Relaxed structures from a DFT study of the reaction S (adatom) + Si (top layer) → S (top layer) + Si (adatom) (incorporation of an adatom) on clean Si(001)-2×1, strained by +1.5% in its plane

They can include metastable forms and reference structures, such as a clean host or a free molecule. Learned potentials proposed many of the starting structures, and made any amorphous part.

A slab (H32SSi112), relaxed in r2SCAN+rVV10 with the first 64 atoms held:
145
Lattice="15.6054 0 0 0 15.6054 0 0 0 22.5" pbc="T T F"
H 1.951 0.807 6
H 5.852 0.807 6
H 9.753 0.807 6
H 13.655 0.807 6
H 1.951 3.094 6
H 5.852 3.094 6
H 9.753 3.094 6
H 13.655 3.094 6
H 1.951 4.708 6
H 5.852 4.708 6
H 9.753 4.708 6
H 13.655 4.708 6
H 1.951 6.996 6
H 5.852 6.996 6
H 9.753 6.996 6
H 13.655 6.996 6
H 1.951 8.61 6
H 5.852 8.61 6
H 9.753 8.61 6
H 13.655 8.61 6
H 1.951 10.897 6
H 5.852 10.897 6
H 9.753 10.897 6
H 13.655 10.897 6
H 1.951 12.511 6
H 5.852 12.511 6
H 9.753 12.511 6
H 13.655 12.511 6
H 1.951 14.798 6
H 5.852 14.798 6
H 9.753 14.798 6
H 13.655 14.798 6
Si 1.951 1.951 6.955
Si 5.852 1.951 6.955
Si 9.753 1.951 6.955
Si 13.655 1.951 6.955
Si 1.951 5.852 6.955
Si 5.852 5.852 6.955
Si 9.753 5.852 6.955
Si 13.655 5.852 6.955
Si 1.951 9.753 6.955
Si 5.852 9.753 6.955
Si 9.753 9.753 6.955
Si 13.655 9.753 6.955
Si 1.951 13.655 6.955
Si 5.852 13.655 6.955
Si 9.753 13.655 6.955
Si 13.655 13.655 6.955
Si 0 1.951 8.3
Si 3.901 1.951 8.3
Si 7.803 1.951 8.3
Si 11.704 1.951 8.3
Si 0 5.852 8.3
Si 3.901 5.852 8.3
Si 7.803 5.852 8.3
Si 11.704 5.852 8.3
Si 0 9.753 8.3
Si 3.901 9.753 8.3
Si 7.803 9.753 8.3
Si 11.704 9.753 8.3
Si 0 13.655 8.3
Si 3.901 13.655 8.3
Si 7.803 13.655 8.3
Si 11.704 13.655 8.3
Si 3.959 0.003 9.634
Si 7.786 0.003 9.641
Si 11.762 0.001 9.641
Si 15.589 0.002 9.641
Si 3.917 3.901 9.646
Si 7.739 3.901 9.64
Si 11.717 3.901 9.646
Si 15.542 3.901 9.638
Si 3.96 7.8 9.634
Si 7.786 7.799 9.641
Si 11.763 7.802 9.64
Si 15.589 7.801 9.641
Si 3.918 11.704 9.646
Si 7.758 11.704 9.649
Si 11.72 11.704 9.648
Si 15.541 11.704 9.641
Si 1.983 0.002 10.877
Si 9.779 0.004 10.883
Si 1.916 3.901 10.88
Si 9.717 3.901 10.884
Si 1.983 7.801 10.877
Si 9.78 7.799 10.883
Si 1.917 11.704 10.881
Si 9.735 11.704 10.911
Si 5.873 0.012 11.076
Si 13.683 0.003 11.084
Si 5.825 3.901 11.093
Si 13.628 3.901 11.087
Si 5.874 7.791 11.076
Si 13.683 7.8 11.084
Si 5.834 11.704 11.086
Si 13.629 11.704 11.094
Si 1.952 1.95 12.187
Si 9.754 1.953 12.193
Si 1.952 5.852 12.186
Si 9.754 5.85 12.191
Si 9.786 9.737 12.201
Si 1.949 9.751 12.186
Si 1.95 13.657 12.185
Si 9.787 13.671 12.2
Si 5.853 1.951 12.492
Si 13.658 1.952 12.484
Si 5.853 5.851 12.492
Si 13.658 5.85 12.484
Si 5.83 9.738 12.466
Si 13.656 9.742 12.484
Si 5.829 13.67 12.466
Si 13.657 13.666 12.485
Si 3.784 1.847 13.717
Si 11.594 1.857 13.717
Si 0.119 2.052 13.715
Si 7.92 2.073 13.727
Si 0.119 5.749 13.714
Si 7.921 5.73 13.726
Si 11.593 5.946 13.717
Si 3.783 5.955 13.716
Si 3.778 9.644 13.715
Si 11.597 9.639 13.717
Si 7.897 9.728 13.68
Si 0.117 9.853 13.711
Si 0.117 13.555 13.712
Si 7.897 13.679 13.679
Si 3.778 13.765 13.715
Si 11.597 13.769 13.716
Si 1 -0.001 14.442
Si 2.903 3.901 14.442
Si 10.702 3.901 14.438
Si 0.999 7.803 14.441
Si 2.904 11.705 14.432
Si 8.854 0.06 14.454
Si 8.856 7.741 14.454
Si 8.688 11.704 14.684
Si 10.992 11.704 14.696
Si 3.228 0.003 15.139
Si 11.07 0.012 15.134
Si 0.676 3.901 15.128
Si 3.227 7.8 15.136
Si 11.071 7.791 15.137
Si 0.677 11.704 15.123
Si 8.474 3.901 15.156
S 9.797 11.704 16.53

A slab (H32SSi112), relaxed in r2SCAN+rVV10 with the first 64 atoms held:
145
Lattice="15.6054 0 0 0 15.6054 0 0 0 22.5" pbc="T T F"
H 1.951 0.807 6
H 5.852 0.807 6
H 9.753 0.807 6
H 13.655 0.807 6
H 1.951 3.094 6
H 5.852 3.094 6
H 9.753 3.094 6
H 13.655 3.094 6
H 1.951 4.708 6
H 5.852 4.708 6
H 9.753 4.708 6
H 13.655 4.708 6
H 1.951 6.996 6
H 5.852 6.996 6
H 9.753 6.996 6
H 13.655 6.996 6
H 1.951 8.61 6
H 5.852 8.61 6
H 9.753 8.61 6
H 13.655 8.61 6
H 1.951 10.897 6
H 5.852 10.897 6
H 9.753 10.897 6
H 13.655 10.897 6
H 1.951 12.511 6
H 5.852 12.511 6
H 9.753 12.511 6
H 13.655 12.511 6
H 1.951 14.798 6
H 5.852 14.798 6
H 9.753 14.798 6
H 13.655 14.798 6
Si 1.951 1.951 6.955
Si 5.852 1.951 6.955
Si 9.753 1.951 6.955
Si 13.655 1.951 6.955
Si 1.951 5.852 6.955
Si 5.852 5.852 6.955
Si 9.753 5.852 6.955
Si 13.655 5.852 6.955
Si 1.951 9.753 6.955
Si 5.852 9.753 6.955
Si 9.753 9.753 6.955
Si 13.655 9.753 6.955
Si 1.951 13.655 6.955
Si 5.852 13.655 6.955
Si 9.753 13.655 6.955
Si 13.655 13.655 6.955
Si 0 1.951 8.3
Si 3.901 1.951 8.3
Si 7.803 1.951 8.3
Si 11.704 1.951 8.3
Si 0 5.852 8.3
Si 3.901 5.852 8.3
Si 7.803 5.852 8.3
Si 11.704 5.852 8.3
Si 0 9.753 8.3
Si 3.901 9.753 8.3
Si 7.803 9.753 8.3
Si 11.704 9.753 8.3
Si 0 13.655 8.3
Si 3.901 13.655 8.3
Si 7.803 13.655 8.3
Si 11.704 13.655 8.3
Si 15.535 0.002 9.641
Si 3.953 3.89 9.62
Si 7.793 3.897 9.641
Si 11.79 3.886 9.622
Si 15.599 3.898 9.639
Si 3.911 7.812 9.629
Si 7.745 7.807 9.628
Si 11.754 7.822 9.617
Si 15.555 7.807 9.632
Si 3.964 11.703 9.644
Si 15.582 11.705 9.644
Si 3.925 0.006 9.66
Si 7.741 0.006 9.655
Si 11.687 0.01 9.672
Si 7.784 11.691 9.662
Si 11.733 11.689 9.67
Si 9.816 3.833 10.849
Si 9.758 7.824 10.817
Si 1.912 0.002 10.879
Si 1.989 3.897 10.878
Si 1.924 7.803 10.879
Si 1.978 11.71 10.878
Si 9.689 0.038 10.952
Si 5.855 3.864 11.048
Si 9.752 11.653 10.963
Si 5.837 0.024 11.123
Si 13.617 0.014 11.093
Si 13.698 3.893 11.076
Si 5.815 7.823 11.056
Si 13.648 7.811 11.074
Si 5.878 11.706 11.107
Si 13.671 11.715 11.093
Si 9.878 5.847 11.985
Si 1.946 1.951 12.191
Si 1.97 5.851 12.184
Si 1.947 9.756 12.179
Si 9.716 13.648 12.215
Si 1.942 13.658 12.189
Si 9.701 1.991 12.32
Si 9.704 9.644 12.302
Si 5.793 5.837 12.357
Si 13.701 5.856 12.444
Si 5.88 1.983 12.549
Si 13.641 1.961 12.5
Si 5.831 9.744 12.506
Si 13.68 9.759 12.482
Si 5.845 13.664 12.501
Si 13.644 13.668 12.49
Si 7.96 5.81 13.247
Si 11.636 5.753 13.621
Si 0.109 1.853 13.717
Si 3.781 2.063 13.716
Si 3.805 5.745 13.714
Si 0.136 5.952 13.701
Si 0.13 9.651 13.717
Si 3.765 9.863 13.714
Si 3.773 13.561 13.718
Si 11.564 13.629 13.702
Si 0.107 13.765 13.72
Si 11.598 2.129 13.77
Si 11.641 9.855 13.764
Si 7.897 13.78 13.751
Si 7.904 2.076 13.906
Si 7.828 9.593 13.863
Si 2.898 0.012 14.447
Si 1.004 3.899 14.441
Si 2.911 7.798 14.431
Si 10.861 7.777 14.425
Si 0.994 11.714 14.444
Si 10.701 0.093 14.456
Si 8.734 11.692 14.49
Si 8.696 4.262 14.83
Si 8.531 7.435 14.792
Si 10.972 11.739 15.028
Si 0.668 0.007 15.132
Si 8.484 0.066 15.097
Si 3.231 3.905 15.135
Si 0.685 7.794 15.123
Si 3.221 11.712 15.134
Si 11.08 4.012 15.162
S 8.228 5.932 16.384

A slab (H32SSi112), relaxed in r2SCAN+rVV10 with the first 64 atoms held:
145
Lattice="15.6054 0 0 0 15.6054 0 0 0 22.5" pbc="T T F"
H 1.951 0.807 6
H 5.852 0.807 6
H 9.753 0.807 6
H 13.655 0.807 6
H 1.951 3.094 6
H 5.852 3.094 6
H 9.753 3.094 6
H 13.655 3.094 6
H 1.951 4.708 6
H 5.852 4.708 6
H 9.753 4.708 6
H 13.655 4.708 6
H 1.951 6.996 6
H 5.852 6.996 6
H 9.753 6.996 6
H 13.655 6.996 6
H 1.951 8.61 6
H 5.852 8.61 6
H 9.753 8.61 6
H 13.655 8.61 6
H 1.951 10.897 6
H 5.852 10.897 6
H 9.753 10.897 6
H 13.655 10.897 6
H 1.951 12.511 6
H 5.852 12.511 6
H 9.753 12.511 6
H 13.655 12.511 6
H 1.951 14.798 6
H 5.852 14.798 6
H 9.753 14.798 6
H 13.655 14.798 6
Si 1.951 1.951 6.955
Si 5.852 1.951 6.955
Si 9.753 1.951 6.955
Si 13.655 1.951 6.955
Si 1.951 5.852 6.955
Si 5.852 5.852 6.955
Si 9.753 5.852 6.955
Si 13.655 5.852 6.955
Si 1.951 9.753 6.955
Si 5.852 9.753 6.955
Si 9.753 9.753 6.955
Si 13.655 9.753 6.955
Si 1.951 13.655 6.955
Si 5.852 13.655 6.955
Si 9.753 13.655 6.955
Si 13.655 13.655 6.955
Si 0 1.951 8.3
Si 3.901 1.951 8.3
Si 7.803 1.951 8.3
Si 11.704 1.951 8.3
Si 0 5.852 8.3
Si 3.901 5.852 8.3
Si 7.803 5.852 8.3
Si 11.704 5.852 8.3
Si 0 9.753 8.3
Si 3.901 9.753 8.3
Si 7.803 9.753 8.3
Si 11.704 9.753 8.3
Si 0 13.655 8.3
Si 3.901 13.655 8.3
Si 7.803 13.655 8.3
Si 11.704 13.655 8.3
Si 3.965 0 9.634
Si 7.795 0.003 9.649
Si 11.774 0 9.638
Si 3.935 3.902 9.646
Si 11.719 3.897 9.647
Si 15.566 3.89 9.623
Si 3.957 7.801 9.637
Si 7.77 7.804 9.641
Si 11.74 7.801 9.648
Si 15.585 7.803 9.643
Si 3.908 11.707 9.638
Si 7.733 11.708 9.636
Si 11.712 11.707 9.641
Si 15.537 11.703 9.637
Si 15.596 15.602 9.643
Si 7.778 3.911 9.668
Si 9.801 0.029 10.885
Si 1.932 3.897 10.875
Si 1.978 7.8 10.88
Si 9.752 7.849 10.897
Si 1.909 11.703 10.877
Si 9.713 11.747 10.876
Si 1.989 15.601 10.879
Si 13.651 3.85 11.045
Si 9.761 3.96 10.956
Si 5.876 0.002 11.081
Si 5.844 3.908 11.1
Si 5.862 7.8 11.088
Si 13.667 7.787 11.077
Si 5.809 11.711 11.077
Si 13.62 11.692 11.082
Si 13.689 15.58 11.085
Si 1.954 1.948 12.182
Si 9.753 1.97 12.224
Si 1.955 5.846 12.184
Si 1.931 9.753 12.185
Si 9.672 9.806 12.175
Si 1.944 13.651 12.188
Si 9.748 13.687 12.191
Si 9.708 5.966 12.275
Si 13.717 5.793 12.407
Si 5.849 1.944 12.481
Si 13.663 1.916 12.481
Si 5.864 5.856 12.504
Si 13.651 9.736 12.477
Si 5.824 9.763 12.461
Si 13.648 13.631 12.493
Si 5.838 13.661 12.473
Si 11.67 5.598 13.593
Si 3.784 1.845 13.713
Si 0.123 2.036 13.709
Si 7.896 2.04 13.737
Si 0.124 5.718 13.71
Si 3.786 5.95 13.713
Si 3.769 9.649 13.702
Si 0.104 9.846 13.718
Si 7.867 9.803 13.687
Si 11.548 9.767 13.65
Si 0.112 13.537 13.72
Si 7.898 13.575 13.701
Si 11.579 13.733 13.721
Si 3.779 13.753 13.714
Si 11.628 1.68 13.76
Si 7.912 5.823 13.774
Si 10.597 3.637 14.31
Si 2.901 3.897 14.44
Si 0.979 7.785 14.431
Si 2.895 11.7 14.439
Si 10.588 11.748 14.396
Si 1 15.589 14.44
Si 8.795 15.602 14.444
Si 10.504 7.958 14.724
Si 8.26 7.866 14.971
Si 0.67 3.879 15.137
Si 8.431 3.897 15.147
Si 3.206 7.799 15.114
Si 0.666 11.692 15.137
Si 8.382 11.697 15.085
Si 3.227 15.601 15.128
Si 11.026 15.512 15.195
S 11.79 6.507 15.58

A slab (H32SSi112), relaxed in r2SCAN+rVV10 with the first 64 atoms held:
145
Lattice="15.6054 0 0 0 15.6054 0 0 0 22.5" pbc="T T F"
H 1.951 0.807 6
H 5.852 0.807 6
H 9.753 0.807 6
H 13.655 0.807 6
H 1.951 3.094 6
H 5.852 3.094 6
H 9.753 3.094 6
H 13.655 3.094 6
H 1.951 4.708 6
H 5.852 4.708 6
H 9.753 4.708 6
H 13.655 4.708 6
H 1.951 6.996 6
H 5.852 6.996 6
H 9.753 6.996 6
H 13.655 6.996 6
H 1.951 8.61 6
H 5.852 8.61 6
H 9.753 8.61 6
H 13.655 8.61 6
H 1.951 10.897 6
H 5.852 10.897 6
H 9.753 10.897 6
H 13.655 10.897 6
H 1.951 12.511 6
H 5.852 12.511 6
H 9.753 12.511 6
H 13.655 12.511 6
H 1.951 14.798 6
H 5.852 14.798 6
H 9.753 14.798 6
H 13.655 14.798 6
Si 1.951 1.951 6.955
Si 5.852 1.951 6.955
Si 9.753 1.951 6.955
Si 13.655 1.951 6.955
Si 1.951 5.852 6.955
Si 5.852 5.852 6.955
Si 9.753 5.852 6.955
Si 13.655 5.852 6.955
Si 1.951 9.753 6.955
Si 5.852 9.753 6.955
Si 9.753 9.753 6.955
Si 13.655 9.753 6.955
Si 1.951 13.655 6.955
Si 5.852 13.655 6.955
Si 9.753 13.655 6.955
Si 13.655 13.655 6.955
Si 0 1.951 8.3
Si 3.901 1.951 8.3
Si 7.803 1.951 8.3
Si 11.704 1.951 8.3
Si 0 5.852 8.3
Si 3.901 5.852 8.3
Si 7.803 5.852 8.3
Si 11.704 5.852 8.3
Si 0 9.753 8.3
Si 3.901 9.753 8.3
Si 7.803 9.753 8.3
Si 11.704 9.753 8.3
Si 0 13.655 8.3
Si 3.901 13.655 8.3
Si 7.803 13.655 8.3
Si 11.704 13.655 8.3
Si 3.908 0.003 9.638
Si 7.733 0.004 9.636
Si 11.713 0.003 9.641
Si 15.537 -0.001 9.637
Si 3.965 3.901 9.634
Si 7.795 3.905 9.649
Si 11.774 3.901 9.638
Si 15.596 3.898 9.643
Si 3.935 7.803 9.646
Si 11.719 7.799 9.647
Si 15.566 7.791 9.623
Si 3.957 11.702 9.637
Si 7.771 11.705 9.641
Si 11.74 11.702 9.648
Si 15.585 11.704 9.643
Si 7.778 7.812 9.668
Si 1.909 -0.002 10.876
Si 9.713 0.043 10.876
Si 1.989 3.897 10.879
Si 9.801 3.931 10.885
Si 1.932 7.798 10.875
Si 1.977 11.701 10.88
Si 9.752 11.75 10.898
Si 13.651 7.751 11.045
Si 9.761 7.861 10.956
Si 5.81 0.007 11.077
Si 5.876 3.904 11.08
Si 13.689 3.876 11.086
Si 5.844 7.809 11.099
Si 5.862 11.701 11.088
Si 13.667 11.688 11.077
Si 13.62 15.594 11.082
Si 1.945 1.946 12.187
Si 9.748 1.984 12.191
Si 1.954 5.849 12.182
Si 9.752 5.872 12.225
Si 1.955 9.747 12.184
Si 1.931 13.654 12.184
Si 9.672 13.708 12.175
Si 9.708 9.867 12.275
Si 13.717 9.694 12.407
Si 13.648 1.927 12.493
Si 5.838 1.957 12.472
Si 5.848 5.845 12.481
Si 13.662 5.817 12.481
Si 5.864 9.757 12.504
Si 13.651 13.637 12.477
Si 5.824 13.664 12.461
Si 11.67 9.5 13.593
Si 0.113 1.831 13.719
Si 7.898 1.872 13.701
Si 3.779 2.049 13.714
Si 11.578 2.03 13.722
Si 3.784 5.746 13.713
Si 0.123 5.937 13.709
Si 7.895 5.942 13.737
Si 0.124 9.619 13.71
Si 3.786 9.851 13.713
Si 3.768 13.55 13.702
Si 0.104 13.747 13.718
Si 7.867 13.705 13.687
Si 11.548 13.669 13.65
Si 11.627 5.581 13.76
Si 7.912 9.724 13.774
Si 10.597 7.539 14.31
Si 10.588 0.045 14.396
Si 1.002 3.884 14.439
Si 8.793 3.899 14.444
Si 2.901 7.798 14.44
Si 0.978 11.686 14.431
Si 2.894 15.601 14.438
Si 10.504 11.86 14.724
Si 8.26 11.767 14.969
Si 3.228 3.897 15.128
Si 0.67 7.78 15.136
Si 8.43 7.798 15.147
Si 3.206 11.701 15.114
Si 0.665 15.594 15.137
Si 8.383 15.599 15.085
Si 11.023 3.809 15.196
S 11.79 10.409 15.58

A slab (H32SSi112), relaxed in r2SCAN+rVV10 with the first 64 atoms held:
145
Lattice="15.6054 0 0 0 15.6054 0 0 0 22.5" pbc="T T F"
H 1.951 0.807 6
H 5.852 0.807 6
H 9.753 0.807 6
H 13.655 0.807 6
H 1.951 3.094 6
H 5.852 3.094 6
H 9.753 3.094 6
H 13.655 3.094 6
H 1.951 4.708 6
H 5.852 4.708 6
H 9.753 4.708 6
H 13.655 4.708 6
H 1.951 6.996 6
H 5.852 6.996 6
H 9.753 6.996 6
H 13.655 6.996 6
H 1.951 8.61 6
H 5.852 8.61 6
H 9.753 8.61 6
H 13.655 8.61 6
H 1.951 10.897 6
H 5.852 10.897 6
H 9.753 10.897 6
H 13.655 10.897 6
H 1.951 12.511 6
H 5.852 12.511 6
H 9.753 12.511 6
H 13.655 12.511 6
H 1.951 14.798 6
H 5.852 14.798 6
H 9.753 14.798 6
H 13.655 14.798 6
Si 1.951 1.951 6.955
Si 5.852 1.951 6.955
Si 9.753 1.951 6.955
Si 13.655 1.951 6.955
Si 1.951 5.852 6.955
Si 5.852 5.852 6.955
Si 9.753 5.852 6.955
Si 13.655 5.852 6.955
Si 1.951 9.753 6.955
Si 5.852 9.753 6.955
Si 9.753 9.753 6.955
Si 13.655 9.753 6.955
Si 1.951 13.655 6.955
Si 5.852 13.655 6.955
Si 9.753 13.655 6.955
Si 13.655 13.655 6.955
Si 0 1.951 8.3
Si 3.901 1.951 8.3
Si 7.803 1.951 8.3
Si 11.704 1.951 8.3
Si 0 5.852 8.3
Si 3.901 5.852 8.3
Si 7.803 5.852 8.3
Si 11.704 5.852 8.3
Si 0 9.753 8.3
Si 3.901 9.753 8.3
Si 7.803 9.753 8.3
Si 11.704 9.753 8.3
Si 0 13.655 8.3
Si 3.901 13.655 8.3
Si 7.803 13.655 8.3
Si 11.704 13.655 8.3
Si 7.733 0 9.637
Si 11.712 0.003 9.649
Si 15.542 0 9.634
Si 3.94 3.89 9.623
Si 7.787 3.897 9.647
Si 15.571 3.902 9.646
Si 3.922 7.803 9.643
Si 7.766 7.801 9.648
Si 11.736 7.804 9.641
Si 15.549 7.801 9.637
Si 3.97 11.703 9.637
Si 7.795 11.707 9.642
Si 11.774 11.708 9.636
Si 15.6 11.707 9.639
Si 3.911 15.602 9.643
Si 11.729 3.911 9.667
Si 9.705 0.029 10.884
Si 1.969 3.896 10.875
Si 1.924 7.8 10.88
Si 9.754 7.848 10.897
Si 1.992 11.703 10.877
Si 9.794 11.746 10.877
Si 1.913 15.601 10.879
Si 5.855 3.849 11.044
Si 9.745 3.959 10.955
Si 13.631 0.002 11.081
Si 13.662 3.908 11.1
Si 5.839 7.785 11.077
Si 13.644 7.799 11.088
Si 5.888 11.691 11.083
Si 13.697 11.71 11.078
Si 5.818 15.579 11.085
Si 1.946 1.947 12.182
Si 9.75 1.97 12.222
Si 1.945 5.845 12.184
Si 1.97 9.753 12.184
Si 9.835 9.805 12.174
Si 1.958 13.651 12.189
Si 9.76 13.688 12.191
Si 9.797 5.964 12.274
Si 5.789 5.791 12.407
Si 5.843 1.915 12.481
Si 13.657 1.944 12.482
Si 13.642 5.855 12.505
Si 5.856 9.734 12.477
Si 13.684 9.762 12.462
Si 5.859 13.63 12.492
Si 13.67 13.661 12.473
Si 7.837 5.597 13.593
Si 7.96 9.766 13.65
Si 0.116 1.842 13.714
Si 3.777 2.036 13.708
Si 11.607 2.042 13.734
Si 3.776 5.718 13.71
Si 0.115 5.948 13.712
Si 0.133 9.648 13.703
Si 3.797 9.847 13.718
Si 11.64 9.802 13.687
Si 3.791 13.536 13.721
Si 11.61 13.578 13.702
Si 0.124 13.75 13.714
Si 7.929 13.734 13.721
Si 7.879 1.679 13.76
Si 11.592 5.823 13.775
Si 8.908 3.636 14.313
Si 10.711 -0.001 14.444
Si 0.999 3.894 14.439
Si 2.922 7.785 14.431
Si 1.007 11.697 14.441
Si 8.917 11.748 14.395
Si 2.903 15.588 14.441
Si 9.005 7.961 14.728
Si 11.25 7.866 14.974
Si 3.229 3.879 15.134
Si 11.075 3.896 15.147
Si 0.695 7.797 15.114
Si 3.237 11.692 15.138
Si 11.124 11.698 15.081
Si 0.676 15.598 15.127
Si 8.48 15.512 15.196
S 7.717 6.509 15.579

A slab (H32SSi112), relaxed in r2SCAN+rVV10 with the first 64 atoms held:
145
Lattice="15.6054 0 0 0 15.6054 0 0 0 22.5" pbc="T T F"
H 1.951 0.807 6
H 5.852 0.807 6
H 9.753 0.807 6
H 13.655 0.807 6
H 1.951 3.094 6
H 5.852 3.094 6
H 9.753 3.094 6
H 13.655 3.094 6
H 1.951 4.708 6
H 5.852 4.708 6
H 9.753 4.708 6
H 13.655 4.708 6
H 1.951 6.996 6
H 5.852 6.996 6
H 9.753 6.996 6
H 13.655 6.996 6
H 1.951 8.61 6
H 5.852 8.61 6
H 9.753 8.61 6
H 13.655 8.61 6
H 1.951 10.897 6
H 5.852 10.897 6
H 9.753 10.897 6
H 13.655 10.897 6
H 1.951 12.511 6
H 5.852 12.511 6
H 9.753 12.511 6
H 13.655 12.511 6
H 1.951 14.798 6
H 5.852 14.798 6
H 9.753 14.798 6
H 13.655 14.798 6
Si 1.951 1.951 6.955
Si 5.852 1.951 6.955
Si 9.753 1.951 6.955
Si 13.655 1.951 6.955
Si 1.951 5.852 6.955
Si 5.852 5.852 6.955
Si 9.753 5.852 6.955
Si 13.655 5.852 6.955
Si 1.951 9.753 6.955
Si 5.852 9.753 6.955
Si 9.753 9.753 6.955
Si 13.655 9.753 6.955
Si 1.951 13.655 6.955
Si 5.852 13.655 6.955
Si 9.753 13.655 6.955
Si 13.655 13.655 6.955
Si 0 1.951 8.3
Si 3.901 1.951 8.3
Si 7.803 1.951 8.3
Si 11.704 1.951 8.3
Si 0 5.852 8.3
Si 3.901 5.852 8.3
Si 7.803 5.852 8.3
Si 11.704 5.852 8.3
Si 0 9.753 8.3
Si 3.901 9.753 8.3
Si 7.803 9.753 8.3
Si 11.704 9.753 8.3
Si 0 13.655 8.3
Si 3.901 13.655 8.3
Si 7.803 13.655 8.3
Si 11.704 13.655 8.3
Si 11.763 -0.001 9.641
Si 3.919 3.901 9.646
Si 7.759 3.901 9.649
Si 11.72 3.901 9.648
Si 15.541 3.901 9.641
Si 3.96 7.806 9.634
Si 7.787 7.806 9.641
Si 11.762 7.804 9.641
Si 15.589 7.805 9.642
Si 3.917 11.704 9.646
Si 7.739 11.704 9.64
Si 11.718 11.704 9.645
Si 15.542 11.704 9.638
Si 3.96 15.602 9.634
Si 7.786 15.602 9.641
Si 15.589 15.604 9.642
Si 1.918 3.901 10.879
Si 9.735 3.901 10.912
Si 1.983 7.804 10.877
Si 9.779 7.807 10.883
Si 1.916 11.704 10.88
Si 9.717 11.704 10.883
Si 1.983 15.604 10.877
Si 9.78 15.601 10.883
Si 5.834 3.901 11.085
Si 13.629 3.901 11.094
Si 5.874 7.814 11.076
Si 13.683 7.806 11.084
Si 5.825 11.704 11.092
Si 13.628 11.704 11.087
Si 5.874 15.593 11.076
Si 13.683 15.603 11.084
Si 1.95 1.949 12.185
Si 9.785 1.934 12.202
Si 1.95 5.854 12.184
Si 9.786 5.868 12.201
Si 1.952 9.753 12.187
Si 9.755 9.756 12.193
Si 1.952 13.655 12.186
Si 9.755 13.652 12.192
Si 5.831 1.935 12.465
Si 13.656 1.94 12.484
Si 5.83 5.867 12.465
Si 13.657 5.863 12.484
Si 5.854 9.754 12.492
Si 13.659 9.755 12.484
Si 5.854 13.654 12.492
Si 13.658 13.653 12.484
Si 3.779 1.842 13.714
Si 11.598 1.836 13.717
Si 7.896 1.925 13.682
Si 0.117 2.05 13.71
Si 0.118 5.752 13.71
Si 7.896 5.877 13.68
Si 3.778 5.962 13.714
Si 11.598 5.966 13.717
Si 3.784 9.651 13.717
Si 11.594 9.661 13.717
Si 0.119 9.855 13.715
Si 7.921 9.877 13.727
Si 7.922 13.531 13.727
Si 0.119 13.551 13.715
Si 11.594 13.748 13.717
Si 3.784 13.757 13.716
Si 1 -0.001 14.441
Si 2.906 3.902 14.435
Si 1.001 7.802 14.442
Si 2.903 11.704 14.442
Si 10.705 11.704 14.443
Si 8.856 7.865 14.452
Si 8.857 15.543 14.452
Si 8.687 3.901 14.685
Si 10.991 3.901 14.695
Si 0.678 3.901 15.12
Si 3.229 7.805 15.136
Si 11.071 7.815 15.136
Si 0.675 11.703 15.13
Si 3.228 15.603 15.135
Si 11.072 15.593 15.138
Si 8.475 11.704 15.158
S 9.797 3.902 16.53
